Relaxed structures from a DFT study of Cl substituting for Al at the coincidence interface of Al-terminated θ-CuAl2(001) with Ti(0001)

They can include metastable forms and reference structures, such as a clean host or a free molecule. Learned potentials proposed many of the starting structures, and made any amorphous part.

A periodic cell (Al59ClCu30Ti60), relaxed in r2SCAN with the first 33 atoms held:
150
Lattice="6.0007 6.0007 0 -12.0015 6.0007 0 -1.7239 -0.3663 21.6312" pbc="T T T"
Cu -4.832 5.656 0.276
Al -7.832 8.625 0.277
Al -4.163 10.399 0.41
Al -1.536 2.36 0.466
Ti 0.922 6.165 18.392
Ti -7.492 8.605 18.368
Ti -3.84 4.972 18.502
Ti -0.301 1.353 18.566
Ti -6.139 2.636 18.611
Ti 3.599 5.186 18.623
Ti -8.747 3.722 18.656
Ti -0.957 4.064 18.813
Ti -9.323 6.45 18.86
Ti -4.796 7.582 18.874
Ti 1.766 3.114 19.14
Ti -6.548 5.341 19.232
Ti -2.065 6.854 19.246
Ti -3.009 1.9 19.301
Ti -5.499 10.45 19.293
Cu -2.578 4.207 20.701
Cu 0.561 7.338 20.675
Cu -8.02 9.751 20.707
Al -4.906 3.702 20.839
Cu -11.01 6.674 20.825
Al 1.985 5.353 20.946
Al -6.831 7.6 20.859
Al -1.377 0.163 21.082
Al -0.518 2.738 21.098
Al -9.131 5.097 21.092
Al -7.426 2.849 21.201
Al -4.099 6.186 21.247
Cu -3.94 8.69 21.194
Al -0.828 5.589 21.53
Cu -3.827 7.799 1.304
Cu -6.874 10.847 1.3
Cu -0.995 4.817 1.384
Cu 2.042 7.748 1.377
Cu -10.023 7.772 1.386
Cu -6.728 4.51 1.48
Al -7.903 6.669 2.359
Al -5.987 8.671 2.451
Al 0.044 2.761 2.632
Al -2.999 3.797 2.567
Al 3.02 3.817 2.564
Al 1.076 5.729 2.638
Al -1.955 6.782 2.581
Al 4.114 6.761 2.62
Al -2.835 9.729 2.597
Al -10.826 5.694 2.658
Al -4.902 5.774 2.718
Al 0.028 8.595 2.709
Cu -6.897 10.719 3.71
Cu -3.903 1.758 3.774
Cu -6.935 4.779 3.831
Cu -0.959 4.764 3.765
Cu -9.902 7.744 3.764
Cu -3.966 7.815 3.76
Al -1.86 2.705 4.941
Al -3.03 5.744 4.929
Al 3.03 5.674 4.922
Al -7.893 8.72 4.946
Al -4.888 9.818 4.95
Al 0.034 0.785 4.952
Al -4.874 3.811 4.984
Al 1.113 3.829 4.961
Al -8.969 5.723 4.99
Al -6.007 6.845 5.011
Al 0.013 6.835 4.957
Al -1.902 8.727 4.998
Cu -3.91 1.734 6.15
Cu -0.979 4.797 6.133
Cu -6.91 10.744 6.131
Cu -6.919 4.749 6.218
Cu -9.963 7.773 6.164
Cu -3.965 7.812 6.183
Al -1.835 0.77 7.199
Al -1.895 6.891 7.188
Al -5.885 2.704 7.343
Al -0.025 2.788 7.282
Al 3.088 3.74 7.33
Al -3.058 3.86 7.266
Al 1.161 5.642 7.254
Al -7.909 6.809 7.327
Al -10.893 5.729 7.368
Al -4.974 5.782 7.368
Al -5.985 8.739 7.391
Al -2.954 9.834 7.367
Cu -3.715 1.653 8.54
Cu -1.071 4.993 8.527
Cu -10.049 7.799 8.621
Cu -3.884 7.754 8.615
Cu -6.928 10.79 8.6
Cu -6.94 4.62 8.7
Al -0.425 1.135 9.518
Al -1.482 8.17 9.555
Al 2.995 5.243 9.703
Al -3.496 5.647 9.712
Al -8.941 5.826 9.671
Al -2.222 3.244 9.782
Al 0.583 3.671 9.804
Al 0.588 6.428 9.773
Al -6.041 6.687 9.83
Al -7.932 8.67 9.759
Al -5.008 3.258 9.933
Cl -4.515 9.729 10.365
Ti -3.309 1.314 11.407
Ti -1.424 5.498 11.37
Ti -10.368 7.743 11.443
Ti -7.01 4.319 11.512
Ti -3.142 8.058 11.619
Ti -6.773 11.681 11.694
Ti -7.902 6.925 11.892
Ti 1.304 4.981 11.98
Ti -5.984 8.784 11.963
Ti -0.919 2.535 12.086
Ti -3.518 3.95 12.072
Ti -0.049 7.631 12.098
Ti -9.792 4.967 12.256
Ti -4.865 6.147 12.369
Ti -8.436 9.609 12.369
Ti -5.602 3.441 14.02
Ti -0.963 4.519 14.013
Ti 3.769 5.713 14.028
Ti -2.063 6.982 13.958
Ti -3.162 2.23 14.103
Ti 1.47 3.327 14.102
Ti -6.858 5.809 14.143
Ti -9.415 6.897 14.139
Ti -5.762 10.569 14.112
Ti -8.314 3.634 14.175
Ti -4.484 8.142 14.171
Ti 1.147 6.083 14.414
Ti -0.068 1.188 14.455
Ti -7.184 8.378 14.55
Ti -3.561 4.898 14.678
Ti -0.277 7.571 16.035
Ti -8.688 9.93 16.137
Ti -9.838 5.032 16.204
Ti -1.454 2.756 16.327
Ti -5.087 6.353 16.353
Ti -3.028 0.609 16.515
Ti -6.669 4.172 16.566
Ti 0.724 4.229 16.623
Ti -1.734 5.432 16.638
Ti -10.237 7.712 16.638
Ti -4.151 3.019 16.684
Ti -12.507 5.417 16.685
Ti -7.721 6.597 16.651
Ti -2.903 7.904 16.694
Ti -5.401 9.001 16.671

A periodic cell (Al59ClCu30Ti60), relaxed in r2SCAN with the first 33 atoms held:
150
Lattice="6.0007 6.0007 0 -12.0015 6.0007 0 -1.7239 -0.3663 21.6312" pbc="T T T"
Cu -4.832 5.656 0.276
Al -7.832 8.625 0.277
Al -4.163 10.399 0.41
Al -1.536 2.36 0.466
Ti 0.922 6.165 18.392
Ti -7.492 8.605 18.368
Ti -3.84 4.972 18.502
Ti -0.301 1.353 18.566
Ti -6.139 2.636 18.611
Ti 3.599 5.186 18.623
Ti -8.747 3.722 18.656
Ti -0.957 4.064 18.813
Ti -9.323 6.45 18.86
Ti -4.796 7.582 18.874
Ti 1.766 3.114 19.14
Ti -6.548 5.341 19.232
Ti -2.065 6.854 19.246
Ti -3.009 1.9 19.301
Ti -5.499 10.45 19.293
Cu -2.578 4.207 20.701
Cu 0.561 7.338 20.675
Cu -8.02 9.751 20.707
Al -4.906 3.702 20.839
Cu -11.01 6.674 20.825
Al 1.985 5.353 20.946
Al -6.831 7.6 20.859
Al -1.377 0.163 21.082
Al -0.518 2.738 21.098
Al -9.131 5.097 21.092
Al -7.426 2.849 21.201
Al -4.099 6.186 21.247
Cu -3.94 8.69 21.194
Al -0.828 5.589 21.53
Cu -3.831 7.82 1.304
Cu -6.878 10.86 1.301
Cu -1.017 4.843 1.378
Cu -10.026 7.785 1.387
Cu 2.024 7.781 1.369
Cu -6.736 4.53 1.487
Al -7.905 6.692 2.372
Al -5.99 8.702 2.454
Al 0.037 2.783 2.634
Al -3.025 3.839 2.556
Al 3.022 3.841 2.559
Al 1.071 5.753 2.631
Al -1.963 6.812 2.58
Al 4.101 6.776 2.613
Al -2.841 9.751 2.605
Al -10.831 5.714 2.659
Al -4.923 5.817 2.722
Al 0.012 8.619 2.712
Cu -6.897 10.75 3.718
Cu -3.911 1.787 3.757
Cu -6.953 4.805 3.845
Cu -0.972 4.795 3.754
Cu -9.909 7.771 3.764
Cu -3.97 7.852 3.768
Al -1.878 2.742 4.933
Al 3.029 5.714 4.92
Al -3.047 5.781 4.922
Al 0.016 0.826 4.958
Al -4.891 3.847 4.965
Al 1.111 3.869 4.951
Al -8.973 5.768 5.009
Al -6.033 6.894 4.997
Al 0.004 6.86 4.952
Al -7.918 8.769 4.96
Al -1.913 8.758 5.029
Al -4.889 9.857 4.974
Cu -3.926 1.79 6.122
Cu -0.99 4.839 6.119
Cu -6.908 10.781 6.144
Cu -6.937 4.797 6.237
Cu -9.958 7.814 6.167
Cu -3.983 7.853 6.194
Al -1.894 0.77 7.236
Al -0.043 2.813 7.226
Al -3.099 3.909 7.241
Al 1.17 5.681 7.234
Al -1.957 6.911 7.218
Al -5.93 2.721 7.323
Al -4.978 5.864 7.348
Al 3.101 3.799 7.375
Al -10.881 5.797 7.382
Al -7.906 6.858 7.36
Al -5.986 8.778 7.416
Al -2.939 9.835 7.47
Cu -3.791 1.724 8.501
Cu -1.125 4.997 8.498
Cu -10.048 7.91 8.633
Cu -6.884 10.823 8.624
Cu -6.862 4.669 8.695
Cu -3.955 7.873 8.718
Al -0.417 1.19 9.462
Al -3.519 5.648 9.626
Al -1.522 8.223 9.556
Al -8.871 5.857 9.715
Al 0.522 6.457 9.712
Al -7.917 8.659 9.732
Al -4.79 10.057 9.698
Al -2.262 3.242 9.771
Al 0.479 3.661 9.774
Al -6.017 6.747 9.843
Al -5.052 3.28 9.93
Cl 3.206 5.2 10.768
Ti -1.512 5.543 11.332
Ti -3.405 1.397 11.383
Ti -10.376 7.709 11.404
Ti -7.072 4.331 11.512
Ti -3.248 8.171 11.555
Ti -12.51 5.672 11.654
Ti -5.916 8.819 11.84
Ti -7.832 7.011 11.923
Ti 1.091 4.898 12.013
Ti -0.934 2.569 12.071
Ti -3.576 3.953 12.07
Ti -0.076 7.614 12.068
Ti -9.778 4.89 12.168
Ti -4.825 6.133 12.338
Ti -8.432 9.59 12.501
Ti -2.09 7.004 13.916
Ti -5.615 3.398 14.022
Ti -0.984 4.543 13.999
Ti -3.148 2.235 14.09
Ti 1.45 3.315 14.134
Ti 3.83 5.714 14.072
Ti -6.84 5.755 14.142
Ti -9.415 6.852 14.08
Ti -5.729 10.529 14.098
Ti -8.341 3.625 14.212
Ti -4.5 8.105 14.16
Ti -0.047 1.166 14.408
Ti 1.174 6.067 14.406
Ti -7.169 8.32 14.572
Ti -3.583 4.899 14.685
Ti -0.287 7.55 16.035
Ti -8.679 9.919 16.123
Ti -9.844 5.035 16.229
Ti -1.442 2.743 16.312
Ti -5.099 6.345 16.37
Ti -3.026 0.599 16.511
Ti -6.666 4.153 16.563
Ti 0.727 4.226 16.631
Ti -1.74 5.419 16.635
Ti -10.229 7.705 16.624
Ti -4.148 3.007 16.684
Ti -12.51 5.418 16.676
Ti -7.724 6.575 16.658
Ti -2.907 7.886 16.69
Ti -5.403 8.995 16.659

A periodic cell (Al59ClCu30Ti60), relaxed in r2SCAN with the first 33 atoms held:
150
Lattice="6.0007 6.0007 0 -12.0015 6.0007 0 -1.7239 -0.3663 21.6312" pbc="T T T"
Cu -4.832 5.656 0.276
Al -7.832 8.625 0.277
Al -4.163 10.399 0.41
Al -1.536 2.36 0.466
Ti 0.922 6.165 18.392
Ti -7.492 8.605 18.368
Ti -3.84 4.972 18.502
Ti -0.301 1.353 18.566
Ti -6.139 2.636 18.611
Ti 3.599 5.186 18.623
Ti -8.747 3.722 18.656
Ti -0.957 4.064 18.813
Ti -9.323 6.45 18.86
Ti -4.796 7.582 18.874
Ti 1.766 3.114 19.14
Ti -6.548 5.341 19.232
Ti -2.065 6.854 19.246
Ti -3.009 1.9 19.301
Ti -5.499 10.45 19.293
Cu -2.578 4.207 20.701
Cu 0.561 7.338 20.675
Cu -8.02 9.751 20.707
Al -4.906 3.702 20.839
Cu -11.01 6.674 20.825
Al 1.985 5.353 20.946
Al -6.831 7.6 20.859
Al -1.377 0.163 21.082
Al -0.518 2.738 21.098
Al -9.131 5.097 21.092
Al -7.426 2.849 21.201
Al -4.099 6.186 21.247
Cu -3.94 8.69 21.194
Al -0.828 5.589 21.53
Cu -3.784 7.749 1.32
Cu -6.83 10.793 1.319
Cu -0.906 4.741 1.404
Cu 2.14 7.626 1.394
Cu -9.98 7.722 1.385
Cu -6.698 4.471 1.481
Al -7.826 6.619 2.376
Al -5.914 8.602 2.451
Al 0.112 2.688 2.649
Al -2.905 3.698 2.621
Al 3.099 3.74 2.612
Al -1.883 6.712 2.589
Al 4.194 6.688 2.64
Al -2.782 9.663 2.608
Al -10.771 5.624 2.681
Al 1.152 5.647 2.654
Al -4.794 5.664 2.723
Al 0.115 8.536 2.696
Cu -6.81 10.63 3.737
Cu -6.841 4.675 3.844
Cu -0.874 4.694 3.794
Cu -9.819 7.645 3.76
Cu -3.874 7.719 3.787
Cu 2.167 7.657 3.794
Al -7.792 8.595 4.922
Al 0.115 0.685 4.97
Al -1.768 2.602 4.952
Al -4.775 3.706 5.003
Al 1.208 3.708 4.978
Al -8.868 5.611 4.984
Al 3.128 5.58 4.963
Al -2.909 5.657 4.985
Al -5.894 6.736 5.006
Al 0.095 6.734 4.998
Al -1.813 8.613 5.038
Al -4.789 9.713 4.995
Cu -3.81 1.629 6.168
Cu -6.824 4.634 6.237
Cu -0.85 4.669 6.169
Cu -9.832 7.632 6.155
Cu -3.83 7.687 6.231
Cu -6.826 10.616 6.153
Al -1.737 0.63 7.314
Al 0.103 2.577 7.287
Al -2.886 3.694 7.287
Al 1.258 5.54 7.274
Al -4.82 5.684 7.297
Al -8.825 9.63 7.326
Al -5.839 2.54 7.356
Al -10.83 5.626 7.437
Al -7.785 6.675 7.353
Al -1.836 6.658 7.431
Al -5.873 8.595 7.387
Al -2.834 9.679 7.461
Cu -3.671 1.567 8.569
Cu -0.842 4.652 8.59
Cu -9.824 7.623 8.572
Cu -6.819 10.61 8.605
Cu -6.688 4.598 8.705
Cu -3.833 7.654 8.776
Al 1.168 3.602 9.546
Al 3.075 5.393 9.617
Al -1.553 8.343 9.628
Al -8.813 5.667 9.713
Al 0.448 6.421 9.711
Al -4.733 9.837 9.668
Al -4.076 5.422 9.843
Al -6.157 6.889 9.799
Al -8.009 8.781 9.832
Al -2.412 3.339 9.872
Al -5.053 2.99 10
Cl -0.677 1.466 10.403
Ti -1.79 5.68 11.265
Ti -6.599 11.362 11.331
Ti -6.899 4.452 11.492
Ti -10.497 7.64 11.486
Ti -3.398 1.173 11.571
Ti -3.304 8.197 11.603
Ti 0.846 4.898 11.896
Ti -7.96 7.04 11.92
Ti -6.04 8.81 11.885
Ti -3.716 3.947 12.108
Ti -9.812 4.91 12.144
Ti -0.134 7.58 12.125
Ti -1.154 2.783 12.32
Ti -8.656 9.742 12.275
Ti -4.867 6.25 12.441
Ti 3.796 5.777 13.944
Ti -2.169 7.063 13.936
Ti -5.686 3.459 14.029
Ti -0.995 4.707 14.036
Ti -5.77 10.616 14.03
Ti 1.408 3.345 14.09
Ti -9.45 6.88 14.11
Ti -3.249 2.255 14.175
Ti -8.367 3.696 14.224
Ti -6.887 5.844 14.15
Ti -4.546 8.21 14.205
Ti -0.069 1.22 14.371
Ti 1.21 6.077 14.353
Ti -7.249 8.431 14.483
Ti -3.588 4.89 14.716
Ti -0.3 7.578 16.009
Ti -8.715 9.968 16.092
Ti -9.882 5.066 16.245
Ti -1.461 2.8 16.27
Ti -5.117 6.379 16.355
Ti -3.03 0.624 16.517
Ti -6.693 4.191 16.578
Ti 0.713 4.255 16.623
Ti -12.537 5.46 16.627
Ti -7.75 6.63 16.635
Ti -10.255 7.744 16.628
Ti -4.168 3.019 16.72
Ti -1.747 5.463 16.663
Ti -2.93 7.92 16.697
Ti -5.45 9.028 16.658

A periodic cell (Al59ClCu30Ti60), relaxed in r2SCAN with the first 33 atoms held:
150
Lattice="6.0007 6.0007 0 -12.0015 6.0007 0 -1.7239 -0.3663 21.6312" pbc="T T T"
Cu -4.832 5.656 0.276
Al -7.832 8.625 0.277
Al -4.163 10.399 0.41
Al -1.536 2.36 0.466
Ti 0.922 6.165 18.392
Ti -7.492 8.605 18.368
Ti -3.84 4.972 18.502
Ti -0.301 1.353 18.566
Ti -6.139 2.636 18.611
Ti 3.599 5.186 18.623
Ti -8.747 3.722 18.656
Ti -0.957 4.064 18.813
Ti -9.323 6.45 18.86
Ti -4.796 7.582 18.874
Ti 1.766 3.114 19.14
Ti -6.548 5.341 19.232
Ti -2.065 6.854 19.246
Ti -3.009 1.9 19.301
Ti -5.499 10.45 19.293
Cu -2.578 4.207 20.701
Cu 0.561 7.338 20.675
Cu -8.02 9.751 20.707
Al -4.906 3.702 20.839
Cu -11.01 6.674 20.825
Al 1.985 5.353 20.946
Al -6.831 7.6 20.859
Al -1.377 0.163 21.082
Al -0.518 2.738 21.098
Al -9.131 5.097 21.092
Al -7.426 2.849 21.201
Al -4.099 6.186 21.247
Cu -3.94 8.69 21.194
Al -0.828 5.589 21.53
Cu -3.811 7.82 1.305
Cu -6.844 10.87 1.301
Cu -0.952 4.837 1.377
Cu -9.993 7.795 1.388
Cu 2.063 7.792 1.367
Cu -6.709 4.536 1.483
Al -7.863 6.704 2.372
Al -5.953 8.708 2.461
Al -1.858 0.785 2.612
Al 0.075 2.779 2.628
Al -2.963 3.845 2.557
Al 3.074 3.859 2.569
Al 1.13 5.771 2.629
Al -1.916 6.819 2.557
Al -2.798 9.759 2.597
Al -10.777 5.722 2.663
Al -4.861 5.819 2.719
Al 0.063 8.634 2.713
Cu -0.908 4.815 3.743
Cu -6.843 10.775 3.722
Cu -3.857 1.805 3.751
Cu -6.891 4.816 3.834
Cu -9.845 7.782 3.761
Cu -3.908 7.86 3.764
Al -1.813 2.769 4.921
Al 1.181 3.873 4.922
Al 3.095 5.736 4.936
Al -2.954 5.81 4.933
Al 0.064 6.888 4.947
Al -7.82 8.77 4.93
Al 0.085 0.852 4.95
Al -4.813 3.881 4.966
Al -8.896 5.777 5.01
Al -5.929 6.882 5.023
Al -1.842 8.769 5.032
Al -4.83 9.865 4.958
Cu -3.848 1.817 6.112
Cu -0.883 4.85 6.096
Cu -6.845 10.809 6.146
Cu -6.848 4.828 6.228
Cu -9.868 7.835 6.157
Cu -3.89 7.868 6.189
Al -1.782 0.865 7.238
Al -2.956 3.94 7.247
Al 1.247 5.695 7.207
Al -5.835 2.78 7.309
Al 0.068 2.811 7.256
Al -1.876 6.877 7.296
Al 3.185 3.793 7.351
Al -10.818 5.81 7.356
Al -4.846 5.874 7.414
Al -7.805 6.883 7.37
Al -5.91 8.801 7.39
Al -2.864 9.907 7.417
Cu -3.761 1.782 8.485
Cu -0.91 4.91 8.473
Cu -9.899 7.861 8.597
Cu -6.826 10.828 8.635
Cu -6.737 4.769 8.72
Cu -3.858 7.915 8.656
Al -0.137 1.09 9.508
Al 3.058 5.594 9.489
Al -1.512 8.446 9.49
Al -2.035 3.088 9.677
Al 0.821 3.718 9.707
Al -8.83 5.891 9.705
Al 0.523 6.529 9.696
Al -6.013 6.951 9.747
Al -4.692 10.041 9.655
Al -5.025 3.303 9.965
Al -8.066 8.974 9.967
Cl -3.242 5.836 10.707
Ti -3.447 1.459 11.36
Ti -0.999 5.191 11.379
Ti -7.086 4.342 11.518
Ti -10.284 7.806 11.476
Ti -6.897 11.501 11.52
Ti -3.174 8.183 11.57
Ti 1.764 4.969 11.85
Ti -5.86 8.914 11.804
Ti -7.742 6.952 11.928
Ti -0.902 2.411 12.07
Ti -9.837 4.945 12.126
Ti -0.13 7.643 12.093
Ti -3.472 3.911 12.185
Ti -4.967 6.111 12.429
Ti -8.344 9.444 12.606
Ti -5.66 3.38 14.018
Ti 3.763 5.694 14.003
Ti -2.124 6.937 14.004
Ti -3.195 2.169 14.106
Ti 1.381 3.337 14.077
Ti -1.077 4.453 14.065
Ti -9.442 6.883 14.085
Ti -4.524 8.11 14.149
Ti -5.77 10.572 14.069
Ti -8.391 3.592 14.152
Ti -6.927 5.716 14.219
Ti 1.085 6.049 14.314
Ti -0.081 1.183 14.491
Ti -7.143 8.287 14.64
Ti -3.666 4.854 14.729
Ti -0.285 7.523 16.025
Ti -8.707 9.905 16.119
Ti -9.859 5.043 16.203
Ti -1.492 2.718 16.372
Ti -5.126 6.361 16.36
Ti 2.932 6.564 16.483
Ti -6.692 4.138 16.578
Ti 0.695 4.226 16.606
Ti -1.772 5.413 16.634
Ti -10.244 7.715 16.636
Ti -4.172 2.981 16.709
Ti -12.534 5.407 16.667
Ti -7.743 6.565 16.695
Ti -2.916 7.89 16.694
Ti -5.402 9.011 16.669

A periodic cell (Al59ClCu30Ti60), relaxed in r2SCAN with the first 33 atoms held:
150
Lattice="6.0007 6.0007 0 -12.0015 6.0007 0 -1.7239 -0.3663 21.6312" pbc="T T T"
Cu -4.832 5.656 0.276
Al -7.832 8.625 0.277
Al -4.163 10.399 0.41
Al -1.536 2.36 0.466
Ti 0.922 6.165 18.392
Ti -7.492 8.605 18.368
Ti -3.84 4.972 18.502
Ti -0.301 1.353 18.566
Ti -6.139 2.636 18.611
Ti 3.599 5.186 18.623
Ti -8.747 3.722 18.656
Ti -0.957 4.064 18.813
Ti -9.323 6.45 18.86
Ti -4.796 7.582 18.874
Ti 1.766 3.114 19.14
Ti -6.548 5.341 19.232
Ti -2.065 6.854 19.246
Ti -3.009 1.9 19.301
Ti -5.499 10.45 19.293
Cu -2.578 4.207 20.701
Cu 0.561 7.338 20.675
Cu -8.02 9.751 20.707
Al -4.906 3.702 20.839
Cu -11.01 6.674 20.825
Al 1.985 5.353 20.946
Al -6.831 7.6 20.859
Al -1.377 0.163 21.082
Al -0.518 2.738 21.098
Al -9.131 5.097 21.092
Al -7.426 2.849 21.201
Al -4.099 6.186 21.247
Cu -3.94 8.69 21.194
Al -0.828 5.589 21.53
Cu -3.838 7.822 1.305
Cu -6.897 10.872 1.292
Cu -1.039 4.845 1.383
Cu -10.037 7.793 1.387
Cu 2.008 7.789 1.374
Cu -6.746 4.521 1.483
Al -7.922 6.698 2.365
Al -6.009 8.711 2.447
Al 2.979 3.864 2.541
Al 0.017 2.796 2.634
Al -3.029 3.829 2.574
Al 1.04 5.769 2.645
Al -1.99 6.804 2.593
Al 4.079 6.791 2.617
Al -2.864 9.763 2.614
Al -10.855 5.726 2.651
Al -4.923 5.803 2.727
Al 0.003 8.62 2.728
Cu -6.933 10.761 3.702
Cu -3.925 1.792 3.777
Cu -6.967 4.809 3.831
Cu -0.995 4.799 3.772
Cu -9.939 7.787 3.763
Cu -4 7.856 3.759
Al -0.006 0.828 4.945
Al 2.996 5.717 4.924
Al -7.94 8.776 4.93
Al -1.896 2.75 4.956
Al -4.908 3.851 4.996
Al 1.076 3.871 4.961
Al -8.997 5.767 4.987
Al -3.055 5.803 4.968
Al -6.06 6.894 4.981
Al -0.026 6.876 4.976
Al -1.945 8.761 5.024
Al -4.922 9.868 4.959
Cu -1.016 4.848 6.146
Cu -6.955 10.798 6.13
Cu -3.948 1.789 6.157
Cu -6.967 4.81 6.213
Cu -9.996 7.813 6.165
Cu -4.019 7.864 6.175
Al -1.89 0.815 7.224
Al -0.065 2.825 7.287
Al 3.074 3.765 7.336
Al -3.078 3.892 7.283
Al 1.116 5.701 7.253
Al -4.976 5.848 7.333
Al -1.995 6.949 7.325
Al -5.965 2.739 7.358
Al -10.91 5.755 7.352
Al -7.943 6.854 7.356
Al -6.05 8.786 7.37
Al -2.919 9.803 7.515
Cu -3.815 1.7 8.566
Cu -6.847 4.773 8.648
Cu -1.061 5.03 8.551
Cu -10.052 7.811 8.611
Cu -4.064 7.867 8.631
Cu -6.916 10.815 8.63
Al -0.445 1.167 9.498
Al -3.372 5.726 9.582
Al 2.971 5.219 9.688
Al -8.859 5.783 9.704
Al -4.825 10.028 9.669
Al -2.193 3.243 9.78
Al -4.932 3.525 9.768
Al 0.61 3.652 9.806
Al 0.616 6.38 9.798
Al -7.947 8.675 9.775
Al -5.968 6.777 9.856
Cl -1.239 8.074 10.438
Ti -3.238 1.255 11.412
Ti -1.485 5.497 11.429
Ti -10.34 7.633 11.375
Ti -3.323 8.197 11.409
Ti -6.973 4.288 11.538
Ti -6.707 11.562 11.564
Ti -7.821 6.944 11.912
Ti -5.968 8.827 11.869
Ti 1.237 4.984 11.994
Ti -0.875 2.542 12.066
Ti -3.56 3.847 12.073
Ti -9.769 4.84 12.136
Ti -4.705 6.09 12.275
Ti 0.129 7.497 12.34
Ti -8.486 9.587 12.368
Ti -0.947 4.55 14
Ti 3.815 5.707 13.987
Ti -2.09 7 13.978
Ti -3.144 2.223 14.12
Ti 1.459 3.273 14.11
Ti -5.609 3.44 14.067
Ti -6.801 5.782 14.106
Ti -9.423 6.819 14.067
Ti -4.508 8.104 14.114
Ti -5.734 10.547 14.068
Ti -8.325 3.636 14.209
Ti -0.058 1.159 14.436
Ti 1.23 6.01 14.512
Ti -7.201 8.354 14.53
Ti -3.55 4.883 14.683
Ti -0.277 7.569 16.034
Ti -8.682 9.933 16.108
Ti -9.843 5.025 16.226
Ti -1.434 2.757 16.315
Ti -5.079 6.344 16.361
Ti -2.986 0.606 16.524
Ti -6.66 4.169 16.567
Ti 0.741 4.195 16.649
Ti -1.718 5.432 16.644
Ti -7.717 6.584 16.641
Ti -10.214 7.694 16.617
Ti -5.408 8.983 16.636
Ti -4.135 3.001 16.709
Ti -12.497 5.403 16.672
Ti -2.902 7.892 16.688

A periodic cell (Al59ClCu30Ti60), relaxed in r2SCAN with the first 33 atoms held:
150
Lattice="6.0007 6.0007 0 -12.0015 6.0007 0 -1.7239 -0.3663 21.6312" pbc="T T T"
Cu -4.832 5.656 0.276
Al -7.832 8.625 0.277
Al -4.163 10.399 0.41
Al -1.536 2.36 0.466
Ti 0.922 6.165 18.392
Ti -7.492 8.605 18.368
Ti -3.84 4.972 18.502
Ti -0.301 1.353 18.566
Ti -6.139 2.636 18.611
Ti 3.599 5.186 18.623
Ti -8.747 3.722 18.656
Ti -0.957 4.064 18.813
Ti -9.323 6.45 18.86
Ti -4.796 7.582 18.874
Ti 1.766 3.114 19.14
Ti -6.548 5.341 19.232
Ti -2.065 6.854 19.246
Ti -3.009 1.9 19.301
Ti -5.499 10.45 19.293
Cu -2.578 4.207 20.701
Cu 0.561 7.338 20.675
Cu -8.02 9.751 20.707
Al -4.906 3.702 20.839
Cu -11.01 6.674 20.825
Al 1.985 5.353 20.946
Al -6.831 7.6 20.859
Al -1.377 0.163 21.082
Al -0.518 2.738 21.098
Al -9.131 5.097 21.092
Al -7.426 2.849 21.201
Al -4.099 6.186 21.247
Cu -3.94 8.69 21.194
Al -0.828 5.589 21.53
Cu -3.804 7.819 1.302
Cu -6.844 10.864 1.298
Cu -0.968 4.831 1.386
Cu -9.989 7.799 1.396
Cu 2.066 7.761 1.383
Cu -6.7 4.532 1.495
Al -7.858 6.697 2.382
Al -5.946 8.703 2.444
Al 0.07 2.782 2.633
Al -2.967 3.821 2.576
Al 3.073 3.849 2.572
Al 1.12 5.747 2.642
Al -1.918 6.812 2.57
Al 4.147 6.771 2.622
Al -2.796 9.761 2.598
Al -10.784 5.719 2.657
Al -4.866 5.809 2.722
Al 0.068 8.624 2.733
Cu -6.838 10.746 3.713
Cu -3.853 1.778 3.784
Cu -0.922 4.803 3.767
Cu -9.855 7.775 3.771
Cu -3.919 7.854 3.758
Cu -6.885 4.809 3.863
Al 0.085 0.821 4.945
Al -1.805 2.74 4.941
Al 3.087 5.694 4.936
Al -2.984 5.778 4.932
Al -7.837 8.756 4.948
Al -4.828 3.839 5.005
Al 1.155 3.864 4.95
Al -8.888 5.786 5.015
Al -5.96 6.882 5.017
Al 0.066 6.873 4.968
Al -1.841 8.77 5.011
Al -4.804 9.879 4.959
Cu -0.916 4.843 6.138
Cu -6.834 10.783 6.137
Cu -3.843 1.779 6.16
Cu -9.9 7.818 6.167
Cu -3.892 7.856 6.17
Cu -6.864 4.803 6.28
Al -1.773 0.787 7.199
Al -1.844 6.93 7.207
Al 0.011 2.837 7.278
Al 3.163 3.807 7.311
Al -2.984 3.894 7.275
Al 1.22 5.69 7.262
Al -4.857 5.868 7.331
Al -5.927 8.76 7.349
Al -5.808 2.709 7.383
Al -10.825 5.777 7.36
Al -2.868 9.861 7.397
Al -7.859 6.846 7.453
Cu -0.997 5.021 8.533
Cu -3.641 1.689 8.558
Cu -10.018 7.916 8.575
Cu -3.783 7.884 8.642
Cu -6.627 4.679 8.731
Cu -6.803 10.801 8.654
Al -0.405 1.201 9.499
Al -1.432 8.208 9.604
Al -4.702 9.963 9.625
Al 3.066 5.323 9.678
Al -3.436 5.65 9.659
Al -7.881 8.731 9.711
Al -2.154 3.277 9.803
Al 0.69 3.699 9.828
Al 0.65 6.472 9.783
Al -5.813 6.947 9.816
Al -4.947 3.257 10.028
Cl -8.825 5.64 10.39
Ti -1.372 5.535 11.34
Ti -10.265 7.586 11.3
Ti -3.21 1.336 11.433
Ti -3.288 7.988 11.494
Ti -7.039 4.275 11.563
Ti -12.648 5.669 11.646
Ti -5.934 9.037 11.83
Ti 1.323 5.041 12.01
Ti -7.641 7.043 11.963
Ti -0.771 2.586 12.076
Ti -3.411 3.952 12.119
Ti -0.001 7.622 12.134
Ti -9.893 4.766 12.282
Ti -4.96 6.042 12.341
Ti -8.512 9.547 12.298
Ti -2.123 6.962 13.915
Ti -5.606 3.407 14.028
Ti -0.995 4.527 14.009
Ti 3.744 5.666 13.977
Ti -9.485 6.861 14.003
Ti -3.137 2.225 14.115
Ti 1.422 3.325 14.112
Ti -4.595 8.088 14.099
Ti -8.369 3.54 14.245
Ti -6.926 5.705 14.185
Ti -5.806 10.538 14.176
Ti -0.115 1.173 14.466
Ti 1.134 6.087 14.451
Ti -7.264 8.327 14.522
Ti -3.605 4.897 14.701
Ti -0.327 7.56 16.038
Ti -8.695 9.927 16.132
Ti -9.853 5.042 16.198
Ti -1.463 2.75 16.358
Ti -5.129 6.335 16.364
Ti -3.027 0.597 16.498
Ti -6.687 4.153 16.573
Ti 0.72 4.224 16.629
Ti -1.753 5.419 16.64
Ti -10.244 7.707 16.602
Ti -5.428 8.983 16.637
Ti -4.166 2.999 16.692
Ti -12.514 5.407 16.7
Ti -7.745 6.584 16.662
Ti -2.943 7.867 16.68
